Relaxed structures from a DFT study of these cases:
- Al in place of one Ru atom 0.2 Å below the Ru/Si-terminated CsCl-type RuSi(110) surface
- Al in place of one Ru atom 2.2 Å below the Ru/Si-terminated CsCl-type RuSi(110) surface
- Al in place of one Ru atom 4.2 Å below the Ru/Si-terminated CsCl-type RuSi(110) surface

They can include metastable forms, forms that only their symmetry keeps from distorting, and reference structures, such as a clean host or a free molecule. Many lattices were held, and may come from another functional. Learned potentials proposed many of the starting structures, and made any amorphous part.

A slab (1 Al, 35 Ru and 36 Si atoms), relaxed in rev-vdW-DF2 with the first 24 atoms held:
72
Lattice="8.7915 0 0 -2.9305 8.2887 0 0 0 23.9" pbc="T T F"
Ru 4.396 0 5.5
Si 1.954 0.691 5.5
Ru -0.488 1.381 5.5
Si 5.861 2.072 5.5
Ru 3.419 2.763 5.5
Si 0.977 3.454 5.5
Ru -1.465 4.144 5.5
Si 4.884 4.835 5.5
Ru 2.442 5.526 5.5
Si 0 6.216 5.5
Ru -2.442 6.907 5.5
Si 3.907 7.598 5.5
Si 0 0 7.572
Ru 6.349 0.691 7.572
Si 3.907 1.381 7.572
Ru 1.465 2.072 7.572
Si -0.977 2.763 7.572
Ru 5.373 3.454 7.572
Si 2.93 4.144 7.572
Ru 0.488 4.835 7.572
Si -1.954 5.526 7.572
Ru 4.396 6.216 7.572
Si 1.954 6.907 7.572
Ru -0.489 7.598 7.572
Ru 4.404 0.002 9.637
Si 1.957 0.684 9.64
Ru 8.296 1.378 9.634
Si 5.861 2.072 9.638
Ru 3.425 2.766 9.634
Si 0.973 3.459 9.64
Ru 7.318 4.143 9.637
Si 4.882 4.835 9.642
Ru 2.447 5.531 9.64
Si 0 6.216 9.624
Ru 6.343 6.902 9.64
Si 3.909 7.597 9.642
Si 0.002 0.008 11.728
Ru 6.357 0.694 11.727
Si 3.904 1.389 11.726
Ru 1.465 2.071 11.666
Si -0.974 2.754 11.725
Ru 5.365 3.449 11.726
Si 2.928 4.134 11.727
Ru 0.479 4.831 11.687
Si -1.944 5.532 11.735
Ru 4.395 6.215 11.732
Si 1.944 6.899 11.735
Ru -0.479 7.6 11.686
Si 1.97 0.658 13.73
Si 0.961 3.483 13.73
Ru -0.394 1.416 13.766
Si 5.861 2.071 13.83
Ru 3.325 2.724 13.765
Ru -1.464 4.145 13.763
Si 4.874 4.834 13.818
Ru 2.405 5.509 13.762
Ru -2.404 6.92 13.762
Si 3.917 7.596 13.818
Ru 1.462 8.284 13.764
Si 0.001 6.214 13.982
Ru 4.397 6.215 15.748
Ru 6.431 0.696 15.752
Ru 5.289 3.445 15.752
Ru 0.548 4.573 15.804
Ru -0.548 7.855 15.805
Si -1.944 5.524 15.915
Si 1.945 6.904 15.916
Si 4.092 1.32 15.966
Al 1.466 2.071 16.015
Si 7.628 2.823 15.969
Si 2.985 4.277 16.011
Si 5.806 8.157 16.004

A slab (1 Al, 35 Ru and 36 Si atoms), relaxed in rev-vdW-DF2 with the first 24 atoms held:
72
Lattice="8.7915 0 0 -2.9305 8.2887 0 0 0 23.9" pbc="T T F"
Ru 4.396 0 5.5
Si 1.954 0.691 5.5
Ru -0.488 1.381 5.5
Si 5.861 2.072 5.5
Ru 3.419 2.763 5.5
Si 0.977 3.454 5.5
Ru -1.465 4.144 5.5
Si 4.884 4.835 5.5
Ru 2.442 5.526 5.5
Si 0 6.216 5.5
Ru -2.442 6.907 5.5
Si 3.907 7.598 5.5
Si 0 0 7.572
Ru 6.349 0.691 7.572
Si 3.907 1.381 7.572
Ru 1.465 2.072 7.572
Si -0.977 2.763 7.572
Ru 5.373 3.454 7.572
Si 2.93 4.144 7.572
Ru 0.488 4.835 7.572
Si -1.954 5.526 7.572
Ru 4.396 6.216 7.572
Si 1.954 6.907 7.572
Ru -0.489 7.598 7.572
Ru 4.396 0.001 9.642
Si 1.956 0.691 9.634
Ru -0.478 1.382 9.64
Si 5.862 2.074 9.64
Ru 3.425 2.765 9.648
Si 0.978 3.456 9.64
Ru -1.465 4.144 9.64
Si 4.883 4.833 9.64
Ru 2.436 5.525 9.648
Si -0.001 6.215 9.639
Ru 6.34 6.907 9.64
Si 3.906 7.598 9.634
Si 0 0 11.746
Ru 6.362 0.696 11.709
Si 3.916 1.382 11.717
Ru 1.483 2.079 11.725
Si -0.964 2.743 11.688
Ru 5.425 3.473 11.743
Si 2.931 4.145 11.716
Ru 0.436 4.815 11.742
Si 6.826 5.546 11.688
Ru 4.379 6.209 11.724
Si 1.945 6.908 11.717
Ru -0.5 7.592 11.709
Ru 4.396 0.001 13.733
Ru -0.487 1.426 13.737
Ru 6.348 6.862 13.737
Si 1.96 0.694 13.837
Si 5.852 1.992 13.823
Ru 3.482 2.782 13.758
Si 1.061 3.41 13.828
Si 4.801 4.877 13.829
Ru 2.379 5.508 13.755
Si 0.01 6.297 13.823
Si 3.902 7.594 13.837
Al -1.465 4.144 13.925
Ru 5.591 3.516 15.705
Ru 0.276 4.772 15.705
Ru 6.356 0.674 15.776
Ru 1.522 2.091 15.777
Ru 4.339 6.195 15.777
Ru -0.494 7.613 15.775
Si 3.961 1.427 15.946
Si 2.925 4.147 15.918
Si 1.901 6.863 15.947
Si -2.93 8.288 16.016
Si -0.874 2.515 16.201
Si 6.736 5.774 16.202

A slab (1 Al, 35 Ru and 36 Si atoms), relaxed in rev-vdW-DF2 with the first 24 atoms held:
72
Lattice="8.7915 0 0 -2.9305 8.2887 0 0 0 23.9" pbc="T T F"
Ru 4.396 0 5.5
Si 1.954 0.691 5.5
Ru -0.488 1.381 5.5
Si 5.861 2.072 5.5
Ru 3.419 2.763 5.5
Si 0.977 3.454 5.5
Ru -1.465 4.144 5.5
Si 4.884 4.835 5.5
Ru 2.442 5.526 5.5
Si 0 6.216 5.5
Ru -2.442 6.907 5.5
Si 3.907 7.598 5.5
Si 0 0 7.572
Ru 6.349 0.691 7.572
Si 3.907 1.381 7.572
Ru 1.465 2.072 7.572
Si -0.977 2.763 7.572
Ru 5.373 3.454 7.572
Si 2.93 4.144 7.572
Ru 0.488 4.835 7.572
Si -1.954 5.526 7.572
Ru 4.396 6.216 7.572
Si 1.954 6.907 7.572
Ru -0.489 7.598 7.572
Si 1.94 0.724 9.601
Ru 8.298 1.382 9.644
Si 5.857 2.069 9.637
Ru 3.418 2.763 9.643
Ru -1.465 4.144 9.643
Si 4.889 4.838 9.637
Ru 2.447 5.526 9.645
Si 0.014 6.183 9.601
Si 3.908 7.598 9.631
Si 0.977 3.454 9.662
Ru -2.403 6.921 9.673
Ru 1.426 8.275 9.673
Si 8.717 0.029 11.73
Ru 6.328 0.689 11.714
Si 3.93 1.443 11.73
Ru 1.472 2.035 11.706
Si -0.971 2.765 11.744
Ru 5.372 3.454 11.714
Si 2.925 4.142 11.744
Ru 0.482 4.873 11.706
Si 6.815 5.464 11.73
Ru 4.418 6.219 11.714
Si 2.029 6.879 11.73
Al -0.488 7.598 11.783
Ru -2.351 6.941 13.676
Ru 1.375 8.257 13.676
Ru 8.3 1.381 13.755
Ru 3.407 2.76 13.755
Ru -1.453 4.149 13.754
Ru 2.445 5.527 13.755
Si 5.848 2.066 13.857
Si 0.977 3.454 13.881
Si 4.897 4.842 13.857
Si 3.908 7.598 13.853
Si 1.93 0.751 13.953
Si 0.024 6.158 13.954
Ru 6.309 0.677 15.767
Ru 1.448 2.089 15.839
Ru 5.374 3.455 15.784
Ru 0.506 4.82 15.839
Ru 4.437 6.232 15.767
Ru -0.486 7.6 15.824
Si 8.779 0.021 15.989
Si 3.894 1.4 15.997
Si 7.794 2.753 16.002
Si 2.952 4.155 16.003
Si -1.939 5.511 15.997
Si 1.967 6.887 15.99
